Relaxed structures: P63/mmc Ta3AlC2(0001) on Im-3m W(110)

8 cells of Ta3AlC2(0001) on 9 of W(110), with [1-100] along [1-13]; the film is strained by +0.2% and −3.7% in the plane and +1.5% along its normal. The learned potential PET-MAD placed the film on the substrate, for up to three pairs of terminations. DFT then relaxed up to 6 Å on each side of the interface, with the rest of the substrate held and the rest of the film rigid, and the same atoms of each slab alone.

The interface (16 Al, 32 C, 48 Ta and 54 W atoms), relaxed in r2SCAN+rVV10:
150
Lattice="0.9119 5.1584 0 -11.8545 2.5792 0 0 0 44.8" pbc="T T F"
W -4.558 1.292 7.11
W -1.823 1.292 7.11
W -10.942 3.872 7.11
W -8.206 3.872 7.11
W -5.47 3.872 7.11
W -2.735 3.871 7.11
W 0.001 3.872 7.11
W -9.118 6.451 7.11
W -6.382 6.451 7.11
W 0.001 0.001 9.261
W -9.118 2.58 9.261
W -6.382 2.58 9.261
W -3.646 2.58 9.261
W -0.911 2.58 9.261
W -10.029 5.16 9.261
W -7.294 5.16 9.261
W -4.558 5.16 9.261
W -1.822 5.16 9.261
W -4.559 1.29 11.489
W -1.824 1.29 11.489
W -10.943 3.869 11.489
W -8.207 3.869 11.489
W -5.471 3.869 11.489
W -2.736 3.869 11.489
W 0 3.869 11.489
W -9.119 6.448 11.489
W -6.383 6.448 11.489
W -11.849 2.579 13.727
W -9.116 2.58 13.728
W -6.384 2.578 13.727
W -3.649 2.575 13.722
W -0.912 2.58 13.726
W -10.025 5.158 13.727
W -7.295 5.16 13.729
W -4.56 5.155 13.726
W -1.826 5.158 13.722
W -1.822 1.283 15.944
W 0.008 3.876 15.942
W -4.572 1.274 15.958
W -10.931 3.885 15.959
W -8.191 3.878 15.973
W -5.476 3.857 15.969
W -2.744 3.853 15.952
W -6.375 6.445 15.975
W -9.105 6.464 15.971
W -1.846 5.101 18.143
W -3.666 2.491 18.165
W -11.842 2.632 18.193
W -6.379 2.56 18.217
W -0.92 2.582 18.179
W -9.089 2.652 18.192
W -4.566 5.085 18.202
W -10.002 5.237 18.182
W -7.279 5.196 18.211
Ta -2.498 3.153 20.59
Ta -5.463 3.744 20.579
Ta -8.416 4.249 20.576
Ta -11.394 4.928 20.596
Ta -0.564 5.34 20.598
Ta -3.523 6.06 20.578
Ta -6.478 6.564 20.578
Ta -9.451 7.14 20.584
C -1.205 1.899 21.888
C -4.144 2.566 21.899
C -7.108 3.148 21.885
C -10.088 3.755 21.862
C -2.221 4.826 21.896
C -5.166 5.441 21.896
C -8.141 6.018 21.87
C -11.121 6.691 21.869
Ta 0.117 0.685 23.206
Ta -2.837 1.364 23.206
Ta -5.801 2 23.206
Ta -8.774 2.615 23.205
Ta -0.903 3.607 23.207
Ta -3.863 4.269 23.203
Ta -6.829 4.887 23.209
Ta -9.805 5.512 23.204
C 0.412 2.416 24.532
C -2.545 3.075 24.533
C -5.506 3.715 24.531
C -8.476 4.347 24.527
C -0.61 5.326 24.534
C -3.568 5.976 24.533
C -6.535 6.61 24.529
C -9.505 7.247 24.529
Ta -1.224 1.886 25.812
Ta -4.188 2.53 25.812
Ta -7.152 3.175 25.812
Ta -10.115 3.82 25.812
Ta 0.713 4.142 25.812
Ta -2.25 4.787 25.812
Ta -5.214 5.432 25.812
Ta -8.178 6.077 25.812
Al 0.087 0.71 28.053
Al -2.877 1.355 28.053
Al -5.84 2 28.053
Al -8.804 2.644 28.053
Al -0.939 3.612 28.053
Al -3.903 4.256 28.053
Al -6.866 4.901 28.053
Al -9.83 5.546 28.053
Ta -1.223 1.887 30.294
Ta -4.186 2.532 30.294
Ta -7.15 3.176 30.294
Ta -10.114 3.821 30.294
Ta 0.715 4.144 30.294
Ta -2.249 4.788 30.294
Ta -5.212 5.433 30.294
Ta -8.176 6.078 30.294
C 0.429 2.419 31.592
C -2.535 3.064 31.592
C -5.498 3.708 31.592
C -8.462 4.353 31.592
C -0.597 5.32 31.592
C -3.561 5.965 31.592
C -6.524 6.61 31.592
C -9.488 7.255 31.592
Ta -2.825 1.341 32.913
Ta -5.788 1.985 32.913
Ta -8.752 2.63 32.913
Ta -11.716 3.275 32.913
Ta -0.887 3.597 32.913
Ta -3.851 4.242 32.913
Ta -6.814 4.887 32.913
Ta -9.778 5.532 32.913
C -1.178 1.873 34.237
C -4.142 2.518 34.237
C -7.105 3.163 34.237
C -10.069 3.808 34.237
C -2.204 4.775 34.237
C -5.168 5.42 34.237
C -8.131 6.064 34.237
C -11.095 6.709 34.237
Ta -2.49 3.05 35.513
Ta -5.453 3.694 35.513
Ta -8.417 4.339 35.513
Ta -11.38 4.984 35.513
Ta -0.552 5.306 35.513
Ta -3.516 5.951 35.513
Ta -6.479 6.596 35.513
Ta -9.443 7.241 35.513
Al -2.78 1.324 37.727
Al -5.743 1.969 37.727
Al -8.707 2.614 37.727
Al -11.671 3.259 37.727
Al -0.842 3.581 37.727
Al -3.806 4.226 37.727
Al -6.769 4.87 37.727
Al -9.733 5.515 37.727

The strained slab of P63/mmc Ta3AlC2(0001) alone (16 Al, 32 C and 48 Ta atoms), relaxed in r2SCAN+rVV10:
96
Lattice="0.9119 5.1584 0 -11.8545 2.5792 0 0 0 30.24" pbc="T T F"
Ta -2.498 3.065 6.576
Ta -5.462 3.709 6.577
Ta -8.425 4.354 6.576
Ta -11.389 4.999 6.577
Ta -0.56 5.321 6.576
Ta -3.524 5.966 6.576
Ta -6.488 6.611 6.576
Ta -9.451 7.256 6.576
C -1.185 1.886 7.818
C -4.148 2.531 7.818
C -7.112 3.176 7.818
C -10.075 3.82 7.818
C -2.21 4.788 7.818
C -5.174 5.432 7.818
C -8.138 6.077 7.818
C -11.101 6.722 7.818
Ta -2.833 1.351 9.134
Ta -5.796 1.996 9.134
Ta -8.76 2.641 9.134
Ta -11.723 3.286 9.134
Ta -0.895 3.608 9.134
Ta -3.858 4.253 9.134
Ta -6.822 4.898 9.134
Ta -9.786 5.543 9.134
C 0.417 2.43 10.478
C -2.547 3.075 10.478
C -5.51 3.72 10.478
C -8.474 4.364 10.478
C -0.609 5.332 10.478
C -3.573 5.976 10.478
C -6.536 6.621 10.478
C -9.5 7.266 10.478
Ta -1.236 1.895 11.775
Ta -4.2 2.539 11.775
Ta -7.164 3.184 11.775
Ta -10.127 3.829 11.775
Ta 0.701 4.152 11.775
Ta -2.262 4.796 11.775
Ta -5.226 5.441 11.775
Ta -8.19 6.086 11.775
Al 0.075 0.719 14.016
Al -2.889 1.364 14.016
Al -5.853 2.009 14.016
Al -8.816 2.654 14.016
Al -0.951 3.621 14.016
Al -3.915 4.265 14.016
Al -6.878 4.91 14.016
Al -9.842 5.555 14.016
Ta -1.235 1.896 16.258
Ta -4.199 2.541 16.258
Ta -7.162 3.186 16.258
Ta -10.126 3.83 16.258
Ta 0.703 4.153 16.258
Ta -2.261 4.798 16.258
Ta -5.224 5.442 16.258
Ta -8.188 6.087 16.258
C 0.417 2.428 17.555
C -2.547 3.073 17.555
C -5.511 3.717 17.555
C -8.474 4.362 17.555
C -0.609 5.33 17.555
C -3.573 5.974 17.555
C -6.536 6.619 17.555
C -9.5 7.264 17.555
Ta -2.837 1.35 18.876
Ta -5.801 1.994 18.876
Ta -8.764 2.639 18.876
Ta -11.728 3.284 18.876
Ta -0.899 3.606 18.876
Ta -3.863 4.251 18.876
Ta -6.826 4.896 18.876
Ta -9.79 5.541 18.876
C -1.19 1.882 20.2
C -4.154 2.527 20.2
C -7.117 3.172 20.2
C -10.081 3.817 20.2
C -2.216 4.784 20.2
C -5.18 5.429 20.2
C -8.143 6.074 20.2
C -11.107 6.718 20.2
Ta -2.502 3.059 21.476
Ta -5.465 3.703 21.476
Ta -8.429 4.348 21.476
Ta -11.393 4.993 21.476
Ta -0.564 5.315 21.476
Ta -3.528 5.96 21.476
Ta -6.491 6.605 21.476
Ta -9.455 7.25 21.476
Al -2.792 1.333 23.69
Al -5.756 1.978 23.69
Al -8.719 2.623 23.69
Al -11.683 3.268 23.69
Al -0.854 3.59 23.69
Al -3.818 4.235 23.69
Al -6.781 4.88 23.69
Al -9.745 5.524 23.69
